Relaxed structures: I4/m Ba2CaWO6(110) on Fm-3m SrS(100)

1 cell of Ba2CaWO6(110) on 2 of SrS(100), with [1-1-1] along [001]; the film is strained by +1.7% and +1.7% in the plane and −0.6% along its normal. The learned potential PET-MAD placed the film on the substrate, for up to three pairs of terminations. DFT then relaxed up to 6 Å on each side of the interface, with the rest of the substrate held and the rest of the film rigid, and the same atoms of each slab alone.

The interface (10 Ba, 5 Ca, 30 O, 12 S, 12 Sr and 5 W atoms), relaxed in r2SCAN+rVV10:
74
Lattice="4.2603 4.2603 0 -4.2603 4.2603 0 0 0 50.4" pbc="T T F"
S 0.004 0.003 7.023
S 0.004 4.264 7.023
Sr -2.126 2.133 7.069
Sr -2.126 6.393 7.069
S -2.127 2.134 10.026
S 2.133 2.134 10.026
Sr -4.255 4.264 10.01
Sr 0.005 4.264 10.01
S 0 0 13.033
Sr -2.13 2.13 13.033
Sr 2.13 2.13 13.033
S 0 4.26 13.033
Sr 0 0 16.045
S -2.13 2.13 16.045
S 2.13 2.13 16.045
Sr 0 4.26 16.045
Sr -2.129 6.39 18.997
Sr 2.129 6.39 19.034
S 0 0.001 19.1
S 0 4.258 19.1
S -2.121 6.389 21.846
S 2.12 6.389 21.991
Sr 0 0.006 22.268
Sr 0.001 4.251 22.269
O -0.233 1.764 24.452
W -2.118 2.124 24.534
O -1.77 4.012 24.478
O 1.787 4.496 24.483
Ca -2.123 6.386 24.463
O 0.251 6.728 24.51
O -2.081 2.124 26.413
Ba -4.252 4.264 26.565
Ba 0.009 4.258 26.564
O 2.078 2.13 26.722
O 2.236 4.065 28.642
O -2.229 4.456 28.645
O -0.192 6.288 28.588
W -2.125 6.391 28.638
Ca -2.126 2.131 28.656
O 0.2 2.232 28.698
O -2.069 6.39 30.549
Ba 0.003 0.002 30.719
Ba 0.003 4.264 30.719
O 2.076 6.399 30.889
O -0.19 2.131 32.746
W -2.127 2.133 32.801
Ca 2.134 2.134 32.802
O -2.127 4.071 32.806
O 2.13 4.457 32.8
O 0.197 6.393 32.857
O -2.069 2.13 34.715
Ba 0.003 0.004 34.885
Ba 0.002 4.262 34.885
O 2.076 2.139 35.054
O -0.19 6.391 36.912
Ca -2.126 2.134 36.968
O 0.197 2.133 37.023
W 2.134 2.133 36.967
O 2.134 4.071 36.972
O -2.13 4.457 36.966
O -2.048 6.389 38.874
Ba -4.254 4.261 39.015
Ba 0.006 4.271 39.014
O 1.972 6.402 39.214
O -0.204 2.115 40.948
O -2.113 4.075 41.125
O 2.106 4.454 41.114
W 2.118 6.396 41.135
Ca -2.096 6.396 41.173
O 0.198 6.411 41.261
Ba 0.094 0.184 43.028
O -1.965 2.127 43.031
Ba 0.093 4.092 43.024
O 1.6 2.135 43.364

The strained slab of I4/m Ba2CaWO6(110) alone (10 Ba, 5 Ca, 30 O and 5 W atoms), relaxed in r2SCAN+rVV10:
50
Lattice="4.2603 4.2603 0 -4.2603 4.2603 0 0 0 32" pbc="T T F"
Ca -2.13 6.388 6.506
O -0.25 2.112 6.623
O -2.122 4.009 6.67
O 2.113 4.504 6.702
O 0.25 6.397 6.733
W -2.114 2.131 6.88
Ba -4.254 4.254 8.624
Ba 0.008 4.262 8.625
O -2.054 2.147 8.672
O 2.071 2.119 8.806
O -0.198 6.296 10.7
W -2.131 6.388 10.744
O 0.199 2.221 10.823
O 2.221 4.061 10.754
O -2.224 4.457 10.771
Ca 2.13 6.39 10.848
O -2.072 6.391 12.675
Ba -0.001 0.004 12.845
Ba 0 4.266 12.845
O 2.073 6.401 13.015
W -2.13 2.135 14.928
O -0.193 2.132 14.872
Ca 2.131 2.135 14.928
O -2.13 4.072 14.932
O 2.127 4.459 14.926
O 0.194 6.394 14.983
O -2.072 2.131 16.841
Ba 0 0.005 17.011
Ba 0 4.264 17.011
O 2.073 2.14 17.181
O -0.193 6.393 19.038
Ca -2.129 2.135 19.094
O 0.194 2.134 19.149
W 2.131 2.135 19.093
O 2.131 4.072 19.098
O -2.133 4.459 19.092
O -2.051 6.391 21
Ba 0.003 0.003 21.141
Ba 0.003 4.273 21.14
O 1.969 6.403 21.34
O -0.207 2.117 23.074
O 2.103 4.456 23.24
O -2.116 4.077 23.251
Ca -2.099 6.398 23.299
W 2.115 6.397 23.261
O 0.195 6.412 23.388
Ba 0.091 0.185 25.155
O -1.968 2.128 25.157
Ba 0.09 4.094 25.15
O 1.597 2.137 25.491

The interface (10 Ba, 5 Ca, 30 O, 12 S, 12 Sr and 5 W atoms), relaxed in r2SCAN+rVV10:
74
Lattice="4.2603 4.2603 0 -4.2603 4.2603 0 0 0 50.4" pbc="T T F"
S 0.004 0.003 6.91
S 0.004 4.264 6.91
Sr -2.126 2.133 6.956
Sr -2.126 6.393 6.956
S -2.127 2.134 9.913
S 2.133 2.134 9.913
Sr -4.255 4.264 9.898
Sr 0.005 4.264 9.898
S 0 0 12.92
Sr -2.13 2.13 12.92
Sr 2.13 2.13 12.92
S 0 4.26 12.92
Sr 0 0 15.932
S -2.13 2.13 15.932
S 2.13 2.13 15.932
Sr 0 4.26 15.932
Sr 2.131 2.134 18.923
S -4.252 4.259 18.94
Sr 2.131 6.384 18.923
S -0.004 4.259 18.969
S 2.134 2.151 21.904
S 2.135 6.364 21.904
Sr -0.02 4.258 21.966
Sr -4.245 4.258 22.056
O -3.994 4.257 24.477
O -0.146 4.257 24.827
Ba 2.007 2.03 24.929
Ba 2.008 6.483 24.929
O 1.862 4.256 26.699
Ca 4.171 4.256 26.698
O -0.087 2.324 26.796
W -0.064 4.256 26.766
O -0.087 6.189 26.799
O -1.996 4.256 26.904
O 0.056 4.255 28.681
Ba 2.055 2.134 28.875
Ba 2.056 6.378 28.875
O 4.119 4.26 29.007
O -0.073 1.933 30.918
O -2.397 4.253 30.858
Ca -0.073 4.256 30.914
W 4.187 4.256 30.914
O -0.077 6.58 30.912
O 2.25 4.255 30.969
O 4.245 4.252 32.827
Ba 2.056 2.124 32.997
Ba 2.056 6.387 32.997
O -0.13 4.261 33.167
O 1.864 4.253 35.024
O -0.077 2.32 35.078
O -2.01 4.255 35.135
W -0.073 4.256 35.08
Ca 4.187 4.256 35.08
O -0.073 6.193 35.084
O -0.016 4.252 36.993
Ba 2.056 2.127 37.163
Ba 2.056 6.385 37.163
O 4.13 4.261 37.333
O -2.397 4.253 39.19
Ca -0.07 4.255 39.164
O -0.072 6.581 39.232
O -0.066 1.928 39.258
O 2.256 4.257 39.31
W 4.19 4.253 39.268
O -0.013 8.5 41.201
O -0.14 4.279 41.34
Ba 2.058 2.128 41.391
Ba 2.059 6.384 41.392
W -0.079 4.259 43.138
O -0.064 2.371 43.313
O 1.816 4.251 43.288
O -1.945 4.255 43.391
O -0.059 6.136 43.355
Ca 4.196 4.254 43.5

The strained slab of I4/m Ba2CaWO6(110) alone (10 Ba, 5 Ca, 30 O and 5 W atoms), relaxed in r2SCAN+rVV10:
50
Lattice="4.2603 4.2603 0 -4.2603 4.2603 0 0 0 32" pbc="T T F"
O -3.774 4.239 6.526
O -0.247 4.265 6.85
Ba -2.264 2.279 6.86
Ba -2.262 6.201 6.86
O 1.87 4.194 8.6
W -0.049 4.246 8.745
Ca 4.171 4.246 8.698
O -0.115 2.308 8.751
O -0.016 6.185 8.776
O -1.984 4.291 8.953
O 0.121 4.233 10.665
Ba 2.061 2.131 10.87
Ba 2.062 6.38 10.868
O 4.115 4.256 10.999
O -0.066 1.929 12.911
O -2.389 4.25 12.851
Ca -0.065 4.253 12.907
W 4.195 4.252 12.906
O -0.069 6.576 12.905
O 2.258 4.252 12.962
O -0.008 8.509 14.82
Ba 2.064 2.121 14.99
Ba 2.064 6.383 14.99
O -0.123 4.258 15.16
O 1.871 4.25 17.017
O -0.069 2.316 17.071
O -2.002 4.252 17.128
W -0.065 4.252 17.072
Ca 4.195 4.253 17.073
O -0.066 6.19 17.077
O -0.008 4.249 18.985
Ba 2.064 2.123 19.155
Ba 2.064 6.381 19.156
O 4.138 4.258 19.325
O -2.389 4.25 21.183
Ca -0.062 4.251 21.157
O -0.064 6.577 21.225
O -0.058 1.924 21.25
W 4.198 4.249 21.261
O 2.264 4.253 21.302
O -0.006 8.496 23.194
O -0.132 4.276 23.333
Ba 2.066 2.124 23.384
Ba 2.067 6.38 23.385
W -0.071 4.255 25.131
O -0.056 2.367 25.306
O 1.824 4.247 25.281
O -0.051 6.132 25.348
O -1.937 4.252 25.384
Ca 4.203 4.251 25.492
